Relaxed structures from a DFT study of SiMe3Cl adsorbed on Ir(111), with a quarter layer of O in fcc hollows (2×2)

They can include metastable forms and reference structures, such as a clean host or a free molecule. Learned potentials proposed many of the starting structures, and made any amorphous part.

A slab (C3ClH9Ir64O4Si), relaxed in r2SCAN+rVV10 with the first 32 atoms held:
82
Lattice="10.8437 0 0 -5.4218 9.3909 0 0 0 29" pbc="T T F"
Ir 0 1.565 5
Ir 2.711 1.565 5
Ir 5.422 1.565 5
Ir 8.133 1.565 5
Ir -1.355 3.913 5
Ir 1.355 3.913 5
Ir 4.066 3.913 5
Ir 6.777 3.913 5
Ir -2.711 6.261 5
Ir 0 6.261 5
Ir 2.711 6.261 5
Ir 5.422 6.261 5
Ir -4.066 8.608 5
Ir -1.355 8.608 5
Ir 1.355 8.608 5
Ir 4.066 8.608 5
Ir 1.355 0.783 7.213
Ir 4.066 0.783 7.213
Ir 6.777 0.783 7.213
Ir 9.488 0.783 7.213
Ir 0 3.13 7.213
Ir 2.711 3.13 7.213
Ir 5.422 3.13 7.213
Ir 8.133 3.13 7.213
Ir -1.355 5.478 7.213
Ir 1.355 5.478 7.213
Ir 4.066 5.478 7.213
Ir 6.777 5.478 7.213
Ir -2.711 7.826 7.213
Ir 0 7.826 7.213
Ir 2.711 7.826 7.213
Ir 5.422 7.826 7.213
Ir 1.36 2.345 9.398
Ir 4.071 2.349 9.38
Ir 6.781 2.344 9.396
Ir -1.352 2.35 9.38
Ir -2.703 4.691 9.379
Ir -0.001 4.691 9.38
Ir 2.719 4.691 9.377
Ir 5.423 4.692 9.382
Ir -4.063 7.044 9.382
Ir -1.35 7.041 9.395
Ir 1.359 7.049 9.401
Ir 4.068 7.042 9.397
Ir -5.414 9.386 9.376
Ir -2.71 9.386 9.38
Ir 0.01 9.385 9.392
Ir 2.708 9.385 9.401
Ir 0.058 1.598 11.633
Ir 2.647 1.602 11.63
Ir 5.483 1.615 11.62
Ir 8.078 1.613 11.626
Ir 1.356 3.847 11.633
Ir -1.353 3.911 11.56
Ir 4.068 3.91 11.559
Ir 6.779 3.855 11.633
Ir -2.66 6.288 11.632
Ir -0.069 6.284 11.626
Ir 2.778 6.28 11.622
Ir 5.369 6.291 11.634
Ir -1.367 8.531 11.616
Ir 4.083 8.54 11.622
Ir -4.063 8.608 11.558
Ir 1.352 8.609 11.628
O 4.07 0.78 12.821
O 9.485 0.783 12.831
O 1.353 5.481 12.833
O 6.778 5.479 12.848
Cl 1.566 8.507 14.144
H -2.049 8.605 14.54
H 4.963 1.931 14.695
H -1.261 7.132 15.125
C -1.455 8.183 15.351
C 5.44 1.561 15.602
Si 0.126 9.105 15.631
H 6.434 2.007 15.679
H -2.052 8.225 16.268
H 4.85 1.9 16.459
H 1.127 7.412 17.132
C 0.996 8.495 17.157
H 1.977 8.958 17.27
H 0.4 8.743 18.04

A slab (C3ClH9Ir64O4Si), relaxed in r2SCAN+rVV10 with the first 32 atoms held:
82
Lattice="10.8437 0 0 -5.4218 9.3909 0 0 0 29" pbc="T T F"
Ir 0 1.565 5
Ir 2.711 1.565 5
Ir 5.422 1.565 5
Ir 8.133 1.565 5
Ir -1.355 3.913 5
Ir 1.355 3.913 5
Ir 4.066 3.913 5
Ir 6.777 3.913 5
Ir -2.711 6.261 5
Ir 0 6.261 5
Ir 2.711 6.261 5
Ir 5.422 6.261 5
Ir -4.066 8.608 5
Ir -1.355 8.608 5
Ir 1.355 8.608 5
Ir 4.066 8.608 5
Ir 1.355 0.783 7.213
Ir 4.066 0.783 7.213
Ir 6.777 0.783 7.213
Ir 9.488 0.783 7.213
Ir 0 3.13 7.213
Ir 2.711 3.13 7.213
Ir 5.422 3.13 7.213
Ir 8.133 3.13 7.213
Ir -1.355 5.478 7.213
Ir 1.355 5.478 7.213
Ir 4.066 5.478 7.213
Ir 6.777 5.478 7.213
Ir -2.711 7.826 7.213
Ir 0 7.826 7.213
Ir 2.711 7.826 7.213
Ir 5.422 7.826 7.213
Ir -1.352 2.348 9.382
Ir 1.361 2.346 9.396
Ir 6.779 2.347 9.397
Ir 4.07 2.353 9.401
Ir -2.703 4.69 9.376
Ir 0.001 4.691 9.38
Ir 2.722 4.689 9.394
Ir 5.419 4.69 9.398
Ir -4.063 7.046 9.378
Ir -1.351 7.041 9.398
Ir 1.36 7.045 9.381
Ir 4.07 7.039 9.395
Ir -5.414 9.387 9.38
Ir -2.711 9.386 9.379
Ir 0.009 9.387 9.377
Ir 2.712 9.387 9.382
Ir 0.052 1.594 11.632
Ir 2.642 1.589 11.623
Ir 5.489 1.585 11.626
Ir 8.08 1.595 11.636
Ir 1.339 3.842 11.624
Ir 6.79 3.838 11.62
Ir -1.355 3.913 11.559
Ir 4.071 3.915 11.629
Ir -2.648 6.296 11.629
Ir -0.059 6.295 11.633
Ir 2.765 6.31 11.627
Ir 5.362 6.307 11.615
Ir -1.354 8.542 11.633
Ir 4.067 8.55 11.631
Ir -4.064 8.606 11.56
Ir 1.357 8.607 11.558
O 4.065 0.785 12.831
O 9.49 0.781 12.848
O 1.359 5.477 12.831
O 6.776 5.478 12.824
Cl 3.872 3.777 14.147
H 5.717 6.888 14.517
H 7.288 4.158 14.725
H 4.041 6.937 15.079
C 5.048 6.592 15.325
C 6.735 3.958 15.643
Si 5.07 4.767 15.637
H 6.638 2.877 15.763
H 5.366 7.107 16.237
H 7.32 4.342 16.483
H 3.082 4.753 17.108
C 4.089 4.335 17.157
H 4.007 3.255 17.285
H 4.585 4.745 18.041

A slab (C3ClH9Ir64O4Si), relaxed in r2SCAN+rVV10 with the first 32 atoms held:
82
Lattice="10.8437 0 0 -5.4218 9.3909 0 0 0 29" pbc="T T F"
Ir 0 1.565 5
Ir 2.711 1.565 5
Ir 5.422 1.565 5
Ir 8.133 1.565 5
Ir -1.355 3.913 5
Ir 1.355 3.913 5
Ir 4.066 3.913 5
Ir 6.777 3.913 5
Ir -2.711 6.261 5
Ir 0 6.261 5
Ir 2.711 6.261 5
Ir 5.422 6.261 5
Ir -4.066 8.608 5
Ir -1.355 8.608 5
Ir 1.355 8.608 5
Ir 4.066 8.608 5
Ir 1.355 0.783 7.213
Ir 4.066 0.783 7.213
Ir 6.777 0.783 7.213
Ir 9.488 0.783 7.213
Ir 0 3.13 7.213
Ir 2.711 3.13 7.213
Ir 5.422 3.13 7.213
Ir 8.133 3.13 7.213
Ir -1.355 5.478 7.213
Ir 1.355 5.478 7.213
Ir 4.066 5.478 7.213
Ir 6.777 5.478 7.213
Ir -2.711 7.826 7.213
Ir 0 7.826 7.213
Ir 2.711 7.826 7.213
Ir 5.422 7.826 7.213
Ir 1.357 2.347 9.397
Ir 4.07 2.348 9.382
Ir 6.783 2.346 9.396
Ir -1.352 2.353 9.401
Ir -2.7 4.689 9.395
Ir -0.003 4.69 9.398
Ir 2.719 4.69 9.377
Ir 5.423 4.691 9.38
Ir -4.062 7.045 9.381
Ir -1.352 7.04 9.395
Ir 1.359 7.046 9.379
Ir 4.071 7.04 9.398
Ir -5.413 9.387 9.377
Ir -2.71 9.387 9.382
Ir 0.008 9.387 9.38
Ir 2.711 9.386 9.379
Ir 0.067 1.585 11.626
Ir 2.658 1.595 11.636
Ir 5.474 1.594 11.632
Ir 8.064 1.589 11.623
Ir 1.369 3.838 11.619
Ir 6.761 3.841 11.624
Ir -1.349 3.915 11.629
Ir 4.067 3.913 11.559
Ir -2.656 6.31 11.627
Ir -0.061 6.308 11.615
Ir 2.774 6.296 11.629
Ir 5.363 6.295 11.633
Ir -1.355 8.55 11.632
Ir 4.068 8.542 11.633
Ir -4.065 8.607 11.558
Ir 1.358 8.606 11.56
O 4.068 0.781 12.848
O 9.487 0.785 12.831
O 1.353 5.478 12.823
O 6.781 5.477 12.83
Cl -1.553 3.78 14.144
H 0.352 6.852 14.552
H 1.893 4.103 14.684
H -1.32 6.908 15.13
C -0.314 6.548 15.36
C 1.342 3.885 15.598
Si -0.311 4.717 15.633
H 1.231 2.802 15.688
H 0.017 7.041 16.279
H 1.938 4.236 16.447
H -2.276 4.688 17.136
C -1.271 4.265 17.16
H -1.356 3.183 17.272
H -0.758 4.658 18.043

A slab (C3ClH9Ir64O4Si), relaxed in r2SCAN+rVV10 with the first 32 atoms held:
82
Lattice="10.8437 0 0 -5.4218 9.3909 0 0 0 29" pbc="T T F"
Ir 0 1.565 5
Ir 2.711 1.565 5
Ir 5.422 1.565 5
Ir 8.133 1.565 5
Ir -1.355 3.913 5
Ir 1.355 3.913 5
Ir 4.066 3.913 5
Ir 6.777 3.913 5
Ir -2.711 6.261 5
Ir 0 6.261 5
Ir 2.711 6.261 5
Ir 5.422 6.261 5
Ir -4.066 8.608 5
Ir -1.355 8.608 5
Ir 1.355 8.608 5
Ir 4.066 8.608 5
Ir 1.355 0.783 7.213
Ir 4.066 0.783 7.213
Ir 6.777 0.783 7.213
Ir 9.488 0.783 7.213
Ir 0 3.13 7.213
Ir 2.711 3.13 7.213
Ir 5.422 3.13 7.213
Ir 8.133 3.13 7.213
Ir -1.355 5.478 7.213
Ir 1.355 5.478 7.213
Ir 4.066 5.478 7.213
Ir 6.777 5.478 7.213
Ir -2.711 7.826 7.213
Ir 0 7.826 7.213
Ir 2.711 7.826 7.213
Ir 5.422 7.826 7.213
Ir 1.36 2.345 9.4
Ir 6.782 2.344 9.396
Ir -1.351 2.351 9.38
Ir 4.071 2.35 9.381
Ir -2.703 4.691 9.38
Ir 0 4.69 9.38
Ir 2.719 4.691 9.378
Ir 5.423 4.692 9.382
Ir -4.062 7.044 9.382
Ir -1.35 7.042 9.396
Ir 1.359 7.048 9.396
Ir 4.069 7.042 9.397
Ir -5.414 9.386 9.377
Ir -2.711 9.386 9.38
Ir 0.008 9.386 9.387
Ir 2.709 9.386 9.396
Ir 0.059 1.598 11.633
Ir 2.651 1.6 11.633
Ir 5.479 1.616 11.62
Ir 8.076 1.611 11.627
Ir 1.357 3.846 11.634
Ir -1.352 3.911 11.56
Ir 4.068 3.911 11.559
Ir 6.779 3.852 11.633
Ir -2.657 6.289 11.633
Ir -0.068 6.287 11.627
Ir 2.776 6.285 11.624
Ir 5.366 6.293 11.635
Ir -1.371 8.534 11.622
Ir 4.079 8.54 11.623
Ir -4.064 8.608 11.559
Ir 1.36 8.606 11.61
O 4.072 0.78 12.83
O 9.485 0.783 12.832
O 1.354 5.482 12.833
O 6.777 5.478 12.841
H 0.827 8.885 13.483
C 1.476 8.556 14.349
H 2.466 9.009 14.308
H 1.541 7.47 14.39
H 5.274 2.035 14.764
H -1.786 8.739 14.919
C 5.835 1.725 15.65
H 6.845 2.135 15.577
C -1.217 8.472 15.813
Si 0.455 9.267 15.768
H -1.133 7.384 15.855
H 5.355 2.162 16.528
H -1.781 8.801 16.688
Cl 1.496 8.734 17.478

A slab (C3ClH9Ir64O4Si), relaxed in r2SCAN+rVV10 with the first 32 atoms held:
82
Lattice="10.8437 0 0 -5.4218 9.3909 0 0 0 29" pbc="T T F"
Ir 0 1.565 5
Ir 2.711 1.565 5
Ir 5.422 1.565 5
Ir 8.133 1.565 5
Ir -1.355 3.913 5
Ir 1.355 3.913 5
Ir 4.066 3.913 5
Ir 6.777 3.913 5
Ir -2.711 6.261 5
Ir 0 6.261 5
Ir 2.711 6.261 5
Ir 5.422 6.261 5
Ir -4.066 8.608 5
Ir -1.355 8.608 5
Ir 1.355 8.608 5
Ir 4.066 8.608 5
Ir 1.355 0.783 7.213
Ir 4.066 0.783 7.213
Ir 6.777 0.783 7.213
Ir 9.488 0.783 7.213
Ir 0 3.13 7.213
Ir 2.711 3.13 7.213
Ir 5.422 3.13 7.213
Ir 8.133 3.13 7.213
Ir -1.355 5.478 7.213
Ir 1.355 5.478 7.213
Ir 4.066 5.478 7.213
Ir 6.777 5.478 7.213
Ir -2.711 7.826 7.213
Ir 0 7.826 7.213
Ir 2.711 7.826 7.213
Ir 5.422 7.826 7.213
Ir 1.348 2.336 9.426
Ir 4.069 2.348 9.379
Ir 6.791 2.34 9.417
Ir -1.35 2.35 9.376
Ir -2.706 4.696 9.376
Ir 0.005 4.694 9.382
Ir 2.718 4.691 9.377
Ir 5.422 4.693 9.379
Ir -4.061 7.05 9.409
Ir -1.352 7.041 9.399
Ir 1.36 7.04 9.381
Ir 4.073 7.056 9.426
Ir -5.403 9.38 9.402
Ir -2.714 9.383 9.409
Ir 0.002 9.386 9.376
Ir 2.711 9.385 9.376
Ir 0.038 1.612 11.582
Ir 2.676 1.613 11.633
Ir 5.469 1.593 11.629
Ir 8.096 1.587 11.566
Ir -1.351 3.9 11.556
Ir 1.366 3.869 11.639
Ir 4.071 3.91 11.563
Ir 6.777 3.858 11.629
Ir -2.642 6.269 11.626
Ir -0.047 6.288 11.639
Ir 2.754 6.273 11.639
Ir 5.363 6.267 11.633
Ir -1.328 8.545 11.626
Ir -4.068 8.609 11.628
Ir 1.369 8.611 11.556
Ir 4.045 8.552 11.581
O 4.074 0.781 12.843
O 6.782 5.472 12.843
O 1.353 5.479 12.867
O 9.453 0.803 13.042
Cl -3.969 8.551 13.936
H 6.734 1.352 14.572
H 7.62 2.885 14.572
Si 9.189 0.956 14.738
H -0.244 2.952 14.909
H 2.745 8.125 14.904
C 7.594 1.877 14.996
H 0.727 1.495 15.173
H 4.491 8.015 15.178
C -0.236 1.963 15.378
C 3.602 8.614 15.378
H 7.421 1.977 16.073
H -0.33 2.11 16.457
H 3.423 8.622 16.456

A slab (C3ClH9Ir64O4Si), relaxed in rev-vdW-DF2 with the first 32 atoms held:
82
Lattice="10.9141 0 0 -5.4571 9.4519 0 0 0 29.1885" pbc="T T F"
Ir 0 1.575 5.033
Ir 2.729 1.575 5.033
Ir 5.457 1.575 5.033
Ir 8.186 1.575 5.033
Ir -1.364 3.938 5.033
Ir 1.364 3.938 5.033
Ir 4.092 3.938 5.033
Ir 6.821 3.938 5.033
Ir -2.729 6.302 5.033
Ir 0 6.302 5.033
Ir 2.729 6.302 5.033
Ir 5.457 6.302 5.033
Ir -4.092 8.664 5.033
Ir -1.364 8.664 5.033
Ir 1.364 8.664 5.033
Ir 4.092 8.664 5.033
Ir 1.364 0.788 7.26
Ir 4.092 0.788 7.26
Ir 6.821 0.788 7.26
Ir 9.55 0.788 7.26
Ir 0 3.15 7.26
Ir 2.729 3.15 7.26
Ir 5.457 3.15 7.26
Ir 8.186 3.15 7.26
Ir -1.364 5.514 7.26
Ir 1.364 5.514 7.26
Ir 4.092 5.514 7.26
Ir 6.821 5.514 7.26
Ir -2.729 7.877 7.26
Ir 0 7.877 7.26
Ir 2.729 7.877 7.26
Ir 5.457 7.877 7.26
Ir -1.361 2.365 9.442
Ir 4.097 2.364 9.442
Ir -2.723 4.722 9.441
Ir -0.001 4.722 9.442
Ir 2.735 4.723 9.438
Ir 5.459 4.723 9.444
Ir -4.09 7.089 9.444
Ir -5.451 9.448 9.438
Ir -2.728 9.448 9.442
Ir 1.368 2.361 9.466
Ir 6.825 2.36 9.463
Ir -1.36 7.088 9.463
Ir 1.367 7.095 9.461
Ir 4.094 7.088 9.464
Ir 0.01 9.446 9.453
Ir 2.725 9.447 9.461
Ir -1.362 3.937 11.635
Ir 4.095 3.936 11.633
Ir -4.09 8.664 11.633
Ir 0.053 1.605 11.706
Ir 2.67 1.609 11.704
Ir 5.511 1.621 11.692
Ir 8.136 1.62 11.7
Ir 1.365 3.878 11.706
Ir 6.823 3.884 11.706
Ir -2.681 6.328 11.704
Ir -0.063 6.322 11.699
Ir 2.79 6.318 11.694
Ir 5.408 6.33 11.708
Ir -1.377 8.596 11.689
Ir 4.109 8.602 11.694
Ir 1.361 8.665 11.702
O 4.095 0.787 12.919
O 9.547 0.788 12.926
O 1.362 5.516 12.928
O 6.822 5.514 12.94
Cl 1.599 8.543 14.248
H -1.97 8.629 14.67
H 5.028 1.93 14.816
H -1.225 7.18 15.396
C -1.404 8.257 15.535
C 5.545 1.579 15.718
H 6.548 2.03 15.746
Si 0.196 9.174 15.776
H -2.028 8.386 16.435
H 4.985 1.936 16.598
H 1.237 7.488 17.282
C 1.103 8.579 17.299
H 2.093 9.048 17.386
H 0.521 8.839 18.197

A slab (C3ClH9Ir64O4Si), relaxed in vdW-DF2 with the first 32 atoms held:
82
Lattice="11.2731 0 0 -5.6365 9.7628 0 0 0 30.1484" pbc="T T F"
Ir 0 1.627 5.198
Ir 2.818 1.627 5.198
Ir 5.637 1.627 5.198
Ir 8.455 1.627 5.198
Ir -1.409 4.068 5.198
Ir 1.409 4.068 5.198
Ir 4.227 4.068 5.198
Ir 7.045 4.068 5.198
Ir -2.818 6.509 5.198
Ir 0 6.509 5.198
Ir 2.818 6.509 5.198
Ir 5.637 6.509 5.198
Ir -4.227 8.949 5.198
Ir -1.409 8.949 5.198
Ir 1.409 8.949 5.198
Ir 4.227 8.949 5.198
Ir 1.409 0.814 7.499
Ir 4.227 0.814 7.499
Ir 7.045 0.814 7.499
Ir 9.864 0.814 7.499
Ir 0 3.254 7.499
Ir 2.818 3.254 7.499
Ir 5.637 3.254 7.499
Ir 8.455 3.254 7.499
Ir -1.409 5.695 7.499
Ir 1.409 5.695 7.499
Ir 4.227 5.695 7.499
Ir 7.045 5.695 7.499
Ir -2.818 8.136 7.499
Ir 0 8.136 7.499
Ir 2.818 8.136 7.499
Ir 5.637 8.136 7.499
Ir -1.407 2.442 9.744
Ir 4.229 2.442 9.744
Ir -2.81 4.877 9.74
Ir 0 4.879 9.744
Ir 2.826 4.877 9.739
Ir 5.638 4.88 9.744
Ir -4.225 7.322 9.745
Ir -5.629 9.758 9.739
Ir -2.818 9.761 9.744
Ir 0.009 9.757 9.747
Ir 1.41 2.44 9.77
Ir 7.047 2.44 9.765
Ir -1.408 7.322 9.766
Ir 1.411 7.325 9.757
Ir 4.227 7.322 9.767
Ir 2.816 9.76 9.757
Ir -1.406 4.066 12.005
Ir 4.229 4.066 12.004
Ir -4.224 8.95 12.004
Ir 1.408 8.951 12.04
Ir 0.094 1.682 12.113
Ir 2.716 1.687 12.112
Ir 5.73 1.693 12.095
Ir 8.354 1.698 12.107
Ir 1.409 3.958 12.112
Ir 7.045 3.972 12.11
Ir -2.735 6.558 12.113
Ir -0.112 6.561 12.107
Ir 2.922 6.556 12.103
Ir 5.545 6.562 12.114
Ir -1.419 8.835 12.1
Ir 4.239 8.838 12.104
O 4.23 0.813 13.239
O 9.856 0.814 13.237
O 1.406 5.701 13.233
O 7.043 5.696 13.267
Cl 1.61 8.787 15.026
H 5.61 2.148 15.139
H -1.798 9.366 15.392
H 7.158 2.252 15.991
C 6.122 1.915 16.074
C -1.345 9.142 16.359
Si 6.03 0.081 16.47
H -1.344 8.059 16.5
H 5.641 2.487 16.874
H -1.972 9.586 17.139
H 7.881 0.04 18.142
C 1.213 9.447 18.119
H 1.217 8.372 18.311
H 6.303 0.173 18.932

A slab (C3ClH9Ir64O4Si), relaxed in rev-vdW-DF2 with the first 32 atoms held:
82
Lattice="10.9141 0 0 -5.4571 9.4519 0 0 0 29.1885" pbc="T T F"
Ir 0 1.575 5.033
Ir 2.729 1.575 5.033
Ir 5.457 1.575 5.033
Ir 8.186 1.575 5.033
Ir -1.364 3.938 5.033
Ir 1.364 3.938 5.033
Ir 4.092 3.938 5.033
Ir 6.821 3.938 5.033
Ir -2.729 6.302 5.033
Ir 0 6.302 5.033
Ir 2.729 6.302 5.033
Ir 5.457 6.302 5.033
Ir -4.092 8.664 5.033
Ir -1.364 8.664 5.033
Ir 1.364 8.664 5.033
Ir 4.092 8.664 5.033
Ir 1.364 0.788 7.26
Ir 4.092 0.788 7.26
Ir 6.821 0.788 7.26
Ir 9.55 0.788 7.26
Ir 0 3.15 7.26
Ir 2.729 3.15 7.26
Ir 5.457 3.15 7.26
Ir 8.186 3.15 7.26
Ir -1.364 5.514 7.26
Ir 1.364 5.514 7.26
Ir 4.092 5.514 7.26
Ir 6.821 5.514 7.26
Ir -2.729 7.877 7.26
Ir 0 7.877 7.26
Ir 2.729 7.877 7.26
Ir 5.457 7.877 7.26
Ir -1.359 2.364 9.438
Ir 4.095 2.363 9.44
Ir -2.725 4.727 9.437
Ir 0.005 4.725 9.443
Ir 2.734 4.723 9.438
Ir 5.458 4.724 9.44
Ir 1.368 7.085 9.443
Ir 0.001 9.448 9.437
Ir 2.73 9.447 9.438
Ir 1.357 2.353 9.492
Ir 6.833 2.356 9.484
Ir -4.088 7.097 9.471
Ir -1.361 7.087 9.466
Ir 4.098 7.101 9.492
Ir -5.439 9.442 9.464
Ir -2.733 9.444 9.471
Ir 8.15 1.596 11.64
Ir -1.36 3.925 11.63
Ir 4.096 3.936 11.637
Ir 1.378 8.667 11.63
Ir 0.035 1.621 11.654
Ir 2.702 1.62 11.704
Ir 5.497 1.601 11.701
Ir 1.375 3.899 11.711
Ir 6.819 3.891 11.701
Ir -2.665 6.305 11.697
Ir -0.044 6.327 11.713
Ir 2.768 6.312 11.711
Ir 5.405 6.302 11.704
Ir -1.336 8.608 11.697
Ir 4.07 8.611 11.654
Ir -4.095 8.665 11.704
O 4.102 0.785 12.941
O 6.828 5.507 12.941
O 1.361 5.516 12.959
O 9.509 0.812 13.135
Cl -3.984 8.601 14.021
H 6.782 1.356 14.694
H 7.675 2.901 14.693
Si 9.25 0.961 14.851
H -0.22 2.959 15.021
H 2.786 8.163 15.02
C 7.649 1.886 15.118
H 0.735 1.476 15.297
H 4.547 8.079 15.299
C -0.229 1.963 15.494
C 3.642 8.67 15.494
H 7.481 1.983 16.205
H -0.333 2.111 16.581
H 3.46 8.685 16.581

A slab (C3ClH9Ir64O4Si), relaxed in vdW-DF2 with the first 32 atoms held:
82
Lattice="11.2731 0 0 -5.6365 9.7628 0 0 0 30.1484" pbc="T T F"
Ir 0 1.627 5.198
Ir 2.818 1.627 5.198
Ir 5.637 1.627 5.198
Ir 8.455 1.627 5.198
Ir -1.409 4.068 5.198
Ir 1.409 4.068 5.198
Ir 4.227 4.068 5.198
Ir 7.045 4.068 5.198
Ir -2.818 6.509 5.198
Ir 0 6.509 5.198
Ir 2.818 6.509 5.198
Ir 5.637 6.509 5.198
Ir -4.227 8.949 5.198
Ir -1.409 8.949 5.198
Ir 1.409 8.949 5.198
Ir 4.227 8.949 5.198
Ir 1.409 0.814 7.499
Ir 4.227 0.814 7.499
Ir 7.045 0.814 7.499
Ir 9.864 0.814 7.499
Ir 0 3.254 7.499
Ir 2.818 3.254 7.499
Ir 5.637 3.254 7.499
Ir 8.455 3.254 7.499
Ir -1.409 5.695 7.499
Ir 1.409 5.695 7.499
Ir 4.227 5.695 7.499
Ir 7.045 5.695 7.499
Ir -2.818 8.136 7.499
Ir 0 8.136 7.499
Ir 2.818 8.136 7.499
Ir 5.637 8.136 7.499
Ir -1.406 2.441 9.735
Ir 4.227 2.442 9.743
Ir -2.815 4.884 9.736
Ir 0.006 4.881 9.742
Ir 2.827 4.876 9.738
Ir 5.636 4.882 9.743
Ir 1.412 7.317 9.741
Ir -0.001 9.759 9.735
Ir 2.819 9.759 9.734
Ir 1.394 2.43 9.8
Ir 7.06 2.432 9.787
Ir -4.223 7.329 9.779
Ir -1.408 7.321 9.767
Ir 4.229 7.34 9.798
Ir -5.611 9.747 9.77
Ir -2.822 9.756 9.779
Ir 0.051 1.689 12.046
Ir 8.394 1.661 12.033
Ir -1.404 4.051 12
Ir 4.235 4.064 12.007
Ir 4.199 8.873 12.046
Ir 1.424 8.952 11.998
Ir 2.728 1.708 12.114
Ir 5.734 1.676 12.109
Ir 1.412 3.992 12.124
Ir 7.053 3.957 12.11
Ir -2.699 6.534 12.1
Ir -0.071 6.549 12.12
Ir 2.885 6.543 12.123
Ir 5.52 6.547 12.114
Ir -1.372 8.833 12.1
Ir -4.228 8.95 12.09
O 4.233 0.819 13.227
O 7.043 5.688 13.226
O 1.41 5.695 13.307
O 9.796 0.837 13.547
Cl -4.077 8.869 14.481
H 7.08 1.299 15.216
H 7.938 2.849 15.236
Si 9.567 0.932 15.281
H -0.275 2.948 15.531
H 2.961 8.413 15.469
C 7.944 1.828 15.626
H 0.694 1.477 15.735
H 4.72 8.354 15.69
C 3.82 8.928 15.913
C -0.269 1.939 15.955
H 7.808 1.888 16.712
H -0.364 2.035 17.041
H 3.676 8.934 16.998
